Relaxed structures from a DFT study of Cr(CO)6 adsorbed on amorphous HfO2 with 6.7 OH per nm²

They can include metastable forms and reference structures, such as a clean host or a free molecule. Learned potentials proposed many of the starting structures, and made any amorphous part.

A slab (C6CrH14Hf28O69), relaxed in r2SCAN+rVV10 with the first 49 atoms held:
118
Lattice="11.0452 0 0 -0.3012 10.8186 0 0 0 34" pbc="T T F"
H 3.936 6.808 5
O 4.146 7.473 5.655
H 0.503 1.544 6.021
H 2.618 3.776 6.006
O 1.034 0.885 6.479
O 1.971 3.436 6.627
H 6.892 8.544 6.691
O 1.544 9.102 6.869
O 9.528 8.735 7.066
Hf 3.057 7.979 7.209
H 4.377 10.627 7.22
O 2.018 6.307 7.3
O 4.565 9.685 7.311
O 6.901 8.257 7.61
Hf -0.088 9.996 7.559
O 10.165 4.413 7.75
Hf 2.333 1.742 7.914
O 4.261 1.958 7.916
Hf 1.026 4.792 7.981
H 6.879 6.044 7.958
O 9.872 0.572 8.287
O 6.962 5.309 8.578
O 7.571 2.533 8.751
Hf 8.725 8.243 8.782
O 1.72 0.124 8.932
Hf 5.617 9.168 9.042
O 1.548 3.061 9.13
Hf 8.717 4.309 9.109
O 3.958 7.954 9.117
Hf 5.618 2.347 9.356
O 9.403 6.454 9.389
O 10.53 9.066 9.431
O 5.564 0.263 9.567
Hf 8.797 1.012 9.78
O 7.66 9.826 9.836
O 0.983 5.385 9.872
O 5.046 4.194 9.951
O 6.887 7.56 9.973
O 9.74 2.813 10.215
Hf 6.206 5.764 10.69
O 1.466 8.172 10.661
Hf 0.733 10.249 10.7
Hf -0.152 6.857 10.828
Hf 0.517 3.438 10.92
O 7.726 4.499 10.956
O 4.279 2.079 11.061
O 6.846 1.814 11.203
Hf 3.387 7.977 11.179
O 5.192 9.052 11.168
O 9.961 0.162 11.26
O 0.986 1.474 11.335
O 4.175 6.113 11.329
Hf 5.151 0.299 11.632
O 10.294 5.042 11.591
O 2.799 10.174 11.55
Hf 7.385 8.695 11.744
Hf 4.026 4.006 11.762
O 9.406 8.092 11.792
O 2.094 3.867 12.16
O 6.733 6.883 12.468
O 6.687 10.457 12.483
Hf 7.481 3.126 12.61
O 5.768 4.235 12.614
O 0.452 9.902 12.732
O 0.389 6.872 12.919
Hf 10.794 1.066 12.984
O 8.862 1.724 13.242
O -0.063 3.156 13.198
O 3.017 8.108 13.242
O 4.428 0.172 13.526
Hf 10.222 5.148 13.577
O 8.279 4.693 13.803
Hf 10.156 8.592 13.757
O 7.944 8.766 13.835
Hf 2.252 10.084 13.763
H 5.795 4.857 13.936
O 3.201 5.19 14.02
Hf 7.916 0.132 14.127
O 1.573 1.221 14.078
O 6.575 1.863 14.107
Hf 1.86 3.325 14.165
O 3.898 2.851 14.333
Hf 7.414 6.691 14.377
Hf 1.931 6.798 14.375
O 9.632 10.529 14.395
O 9.453 6.831 14.611
O 0.746 5.049 14.813
O 5.88 5.3 14.853
O 0.992 8.618 14.869
Hf 4.938 1.317 15.098
O 3.157 10.641 15.7
O 6.278 10.693 15.721
Hf 4.185 4.658 15.813
O 6.614 7.65 15.944
O 10.238 2.508 16.027
H 6.172 9.757 15.985
O 2.958 6.451 16.17
O 2.331 3.596 16.26
H 6.022 7.142 16.52
H 2.635 10.619 16.506
O 5.041 2.792 16.626
H 1.665 4.199 16.611
C 10.16 1.805 16.927
O 9.304 8.959 16.944
H 3.172 6.912 16.985
H 5.461 2.761 17.487
O 4.903 5.527 17.497
C 9.43 9.953 17.485
H 5.628 5.174 18.016
O 1.941 0.15 18.327
C 0.821 0.377 18.387
Cr 10.016 0.739 18.478
C 8.164 1.128 18.536
O 7.056 1.41 18.591
C 10.373 2.279 19.514
O 10.594 3.209 20.14
C 9.555 10.549 20.077
O 9.455 9.951 21.044

A slab (C6CrH14Hf28O69), relaxed in r2SCAN+rVV10 with the first 49 atoms held:
118
Lattice="11.0452 0 0 -0.3012 10.8186 0 0 0 34" pbc="T T F"
H 3.936 6.808 5
O 4.146 7.473 5.655
H 0.503 1.544 6.021
H 2.618 3.776 6.006
O 1.034 0.885 6.479
O 1.971 3.436 6.627
H 6.892 8.544 6.691
O 1.544 9.102 6.869
O 9.528 8.735 7.066
Hf 3.057 7.979 7.209
H 4.377 10.627 7.22
O 2.018 6.307 7.3
O 4.565 9.685 7.311
O 6.901 8.257 7.61
Hf -0.088 9.996 7.559
O 10.165 4.413 7.75
Hf 2.333 1.742 7.914
O 4.261 1.958 7.916
Hf 1.026 4.792 7.981
H 6.879 6.044 7.958
O 9.872 0.572 8.287
O 6.962 5.309 8.578
O 7.571 2.533 8.751
Hf 8.725 8.243 8.782
O 1.72 0.124 8.932
Hf 5.617 9.168 9.042
O 1.548 3.061 9.13
Hf 8.717 4.309 9.109
O 3.958 7.954 9.117
Hf 5.618 2.347 9.356
O 9.403 6.454 9.389
O 10.53 9.066 9.431
O 5.564 0.263 9.567
Hf 8.797 1.012 9.78
O 7.66 9.826 9.836
O 0.983 5.385 9.872
O 5.046 4.194 9.951
O 6.887 7.56 9.973
O 9.74 2.813 10.215
Hf 6.206 5.764 10.69
O 1.466 8.172 10.661
Hf 0.733 10.249 10.7
Hf -0.152 6.857 10.828
Hf 0.517 3.438 10.92
O 7.726 4.499 10.956
O 4.279 2.079 11.061
O 6.846 1.814 11.203
Hf 3.387 7.977 11.179
O 5.192 9.052 11.168
O 9.979 0.155 11.243
O 0.989 1.482 11.343
O 4.172 6.112 11.327
Hf 5.161 0.301 11.637
O 10.298 5.035 11.595
O 2.8 10.173 11.55
Hf 4.023 4.006 11.761
O 9.405 8.089 11.793
Hf 7.38 8.7 11.751
O 2.086 3.867 12.166
O 6.733 6.885 12.47
O 6.687 10.457 12.505
Hf 7.477 3.123 12.61
O 5.766 4.242 12.61
O 0.455 9.901 12.728
O 0.392 6.868 12.918
Hf 10.792 1.06 12.98
O 8.857 1.708 13.196
O -0.076 3.151 13.244
O 3.02 8.107 13.244
O 4.421 0.164 13.528
Hf 10.224 5.15 13.58
Hf 10.158 8.589 13.749
O 8.283 4.689 13.813
O 7.944 8.763 13.843
Hf 2.249 10.082 13.761
H 5.793 4.865 13.928
O 3.199 5.19 14.019
O 1.567 1.224 14.083
O 6.561 1.866 14.094
Hf 7.925 0.144 14.157
Hf 1.863 3.326 14.168
O 3.899 2.854 14.335
Hf 7.419 6.692 14.38
Hf 1.933 6.799 14.377
O 9.64 10.515 14.382
O 9.459 6.833 14.622
O 0.742 5.049 14.824
O 5.88 5.304 14.849
O 0.992 8.614 14.863
Hf 4.934 1.31 15.095
O 3.119 10.665 15.709
O 6.218 10.663 15.695
Hf 4.191 4.654 15.808
O 8.764 1.698 16.048
O 6.641 7.638 15.965
H 6.116 9.726 15.95
O 2.97 6.451 16.166
O 2.325 3.611 16.267
H 2.522 10.724 16.46
O 5.044 2.783 16.633
H 1.682 4.259 16.58
H 6.06 7.129 16.551
H 3.161 6.903 16.991
C 9.234 1.923 17.069
H 5.387 2.803 17.527
O 4.9 5.496 17.51
O 1.461 0.891 18.017
O -0.038 4.979 17.997
H 5.598 5.13 18.056
C 0.496 1.425 18.307
C 10.59 3.955 18.278
Cr 9.895 2.26 18.784
C 8.217 3.045 19.131
C 9.226 0.57 19.332
O 7.173 3.499 19.27
O 8.519 10.375 19.659
C 10.495 2.57 20.565
O 10.846 2.753 21.634

A slab (C6CrH14Hf28O69), relaxed in r2SCAN+rVV10 with the first 49 atoms held:
118
Lattice="11.0452 0 0 -0.3012 10.8186 0 0 0 34" pbc="T T F"
H 3.936 6.808 5
O 4.146 7.473 5.655
H 0.503 1.544 6.021
H 2.618 3.776 6.006
O 1.034 0.885 6.479
O 1.971 3.436 6.627
H 6.892 8.544 6.691
O 1.544 9.102 6.869
O 9.528 8.735 7.066
Hf 3.057 7.979 7.209
H 4.377 10.627 7.22
O 2.018 6.307 7.3
O 4.565 9.685 7.311
O 6.901 8.257 7.61
Hf -0.088 9.996 7.559
O 10.165 4.413 7.75
Hf 2.333 1.742 7.914
O 4.261 1.958 7.916
Hf 1.026 4.792 7.981
H 6.879 6.044 7.958
O 9.872 0.572 8.287
O 6.962 5.309 8.578
O 7.571 2.533 8.751
Hf 8.725 8.243 8.782
O 1.72 0.124 8.932
Hf 5.617 9.168 9.042
O 1.548 3.061 9.13
Hf 8.717 4.309 9.109
O 3.958 7.954 9.117
Hf 5.618 2.347 9.356
O 9.403 6.454 9.389
O 10.53 9.066 9.431
O 5.564 0.263 9.567
Hf 8.797 1.012 9.78
O 7.66 9.826 9.836
O 0.983 5.385 9.872
O 5.046 4.194 9.951
O 6.887 7.56 9.973
O 9.74 2.813 10.215
Hf 6.206 5.764 10.69
O 1.466 8.172 10.661
Hf 0.733 10.249 10.7
Hf -0.152 6.857 10.828
Hf 0.517 3.438 10.92
O 7.726 4.499 10.956
O 4.279 2.079 11.061
O 6.846 1.814 11.203
Hf 3.387 7.977 11.179
O 5.192 9.052 11.168
O 9.963 0.165 11.257
O 0.983 1.479 11.337
O 4.171 6.113 11.328
Hf 5.157 0.3 11.635
O 10.299 5.037 11.595
O 2.797 10.182 11.552
Hf 7.386 8.69 11.749
Hf 4.023 4.002 11.768
O 9.408 8.091 11.805
O 2.085 3.871 12.16
O 6.734 6.883 12.466
O 6.697 10.454 12.488
Hf 7.484 3.128 12.604
O 5.775 4.246 12.601
O 0.453 9.9 12.73
O 0.396 6.866 12.918
Hf 10.791 1.064 12.985
O -0.07 3.155 13.233
O 3.022 8.113 13.239
O 8.861 1.729 13.257
O 4.444 0.144 13.534
Hf 10.236 5.149 13.581
O 8.287 4.704 13.793
Hf 10.162 8.598 13.769
Hf 2.252 10.09 13.76
H 5.781 4.895 13.885
O 7.935 8.752 13.856
O 3.199 5.198 14.002
Hf 7.914 0.132 14.139
O 1.572 1.224 14.07
O 6.565 1.864 14.084
Hf 1.862 3.331 14.163
O 3.898 2.856 14.267
Hf 7.44 6.68 14.379
Hf 1.938 6.803 14.368
O 9.626 10.526 14.371
O 9.478 6.825 14.629
O 0.753 5.045 14.834
O 5.867 5.338 14.808
O 1 8.62 14.863
Hf 4.926 1.345 15.079
O 3.119 10.7 15.711
O 6.26 10.737 15.73
Hf 4.205 4.688 15.786
O 3.015 6.498 16.13
O 6.762 7.536 16.061
H 6.154 9.831 16.065
O 2.413 3.555 16.24
H 2.517 10.762 16.457
O 5.162 2.858 16.569
H 6.137 7.03 16.604
H 1.766 4.076 16.73
O 9.563 8.842 16.843
H 5.991 2.988 17.036
O 8.071 4.598 16.98
H 3.179 6.911 16.981
O 4.909 5.534 17.493
C 9.434 7.977 17.575
C 8.497 5.396 17.683
H 5.371 5.034 18.167
O 0.908 5.456 18.238
C -0.111 5.917 18.488
Cr 9.24 6.63 18.903
C 7.51 7.345 19.25
O 6.479 7.785 19.457
C 10.027 7.818 20.152
C 9.021 5.367 20.292
O 10.511 8.528 20.905
O 8.887 4.607 21.135

A slab (C6CrH14Hf28O69), relaxed in r2SCAN+rVV10 with the first 49 atoms held:
118
Lattice="11.0452 0 0 -0.3012 10.8186 0 0 0 34" pbc="T T F"
H 3.936 6.808 5
O 4.146 7.473 5.655
H 0.503 1.544 6.021
H 2.618 3.776 6.006
O 1.034 0.885 6.479
O 1.971 3.436 6.627
H 6.892 8.544 6.691
O 1.544 9.102 6.869
O 9.528 8.735 7.066
Hf 3.057 7.979 7.209
H 4.377 10.627 7.22
O 2.018 6.307 7.3
O 4.565 9.685 7.311
O 6.901 8.257 7.61
Hf -0.088 9.996 7.559
O 10.165 4.413 7.75
Hf 2.333 1.742 7.914
O 4.261 1.958 7.916
Hf 1.026 4.792 7.981
H 6.879 6.044 7.958
O 9.872 0.572 8.287
O 6.962 5.309 8.578
O 7.571 2.533 8.751
Hf 8.725 8.243 8.782
O 1.72 0.124 8.932
Hf 5.617 9.168 9.042
O 1.548 3.061 9.13
Hf 8.717 4.309 9.109
O 3.958 7.954 9.117
Hf 5.618 2.347 9.356
O 9.403 6.454 9.389
O 10.53 9.066 9.431
O 5.564 0.263 9.567
Hf 8.797 1.012 9.78
O 7.66 9.826 9.836
O 0.983 5.385 9.872
O 5.046 4.194 9.951
O 6.887 7.56 9.973
O 9.74 2.813 10.215
Hf 6.206 5.764 10.69
O 1.466 8.172 10.661
Hf 0.733 10.249 10.7
Hf -0.152 6.857 10.828
Hf 0.517 3.438 10.92
O 7.726 4.499 10.956
O 4.279 2.079 11.061
O 6.846 1.814 11.203
Hf 3.387 7.977 11.179
O 5.192 9.052 11.168
O 9.961 0.162 11.26
O 0.987 1.474 11.335
O 4.175 6.113 11.329
Hf 5.151 0.299 11.632
O 10.294 5.042 11.591
O 2.799 10.174 11.551
Hf 7.385 8.695 11.744
Hf 4.027 4.005 11.762
O 9.406 8.092 11.791
O 2.095 3.869 12.16
O 6.734 6.884 12.468
O 6.687 10.457 12.483
Hf 7.481 3.126 12.61
O 5.769 4.236 12.614
O 0.452 9.902 12.732
O 0.389 6.873 12.92
Hf 10.794 1.066 12.984
O 8.862 1.724 13.242
O -0.063 3.156 13.196
O 3.017 8.108 13.243
O 4.427 0.173 13.526
Hf 10.222 5.148 13.577
O 8.278 4.693 13.803
Hf 10.156 8.592 13.757
O 7.944 8.767 13.835
Hf 2.252 10.084 13.762
H 5.795 4.856 13.937
O 3.202 5.192 14.022
Hf 7.916 0.132 14.128
O 1.573 1.222 14.078
O 6.575 1.864 14.108
Hf 1.86 3.325 14.165
O 3.899 2.852 14.33
Hf 7.413 6.691 14.377
Hf 1.93 6.798 14.376
O 9.633 10.529 14.396
O 9.453 6.832 14.611
O 0.746 5.049 14.813
O 5.879 5.3 14.854
O 0.992 8.619 14.869
Hf 4.938 1.319 15.098
O 3.157 10.64 15.699
O 6.277 10.692 15.72
Hf 4.183 4.66 15.813
O 6.612 7.653 15.942
O 10.246 2.516 16.021
H 6.171 9.755 15.98
O 2.953 6.45 16.173
O 2.33 3.593 16.259
H 6.024 7.146 16.522
H 2.635 10.615 16.505
O 5.036 2.793 16.626
H 1.662 4.193 16.612
C 10.162 1.817 16.923
H 3.161 6.911 16.989
O 9.289 8.976 16.957
H 5.449 2.76 17.491
O 4.903 5.529 17.497
C 9.422 9.971 17.495
H 5.629 5.178 18.016
O 1.942 0.172 18.323
C 0.821 0.398 18.385
Cr 10.017 0.76 18.479
C 8.166 1.157 18.539
O 7.06 1.445 18.595
C 10.38 2.307 19.503
O 10.606 3.243 20.118
C 9.564 10.578 20.084
O 9.472 9.983 21.054
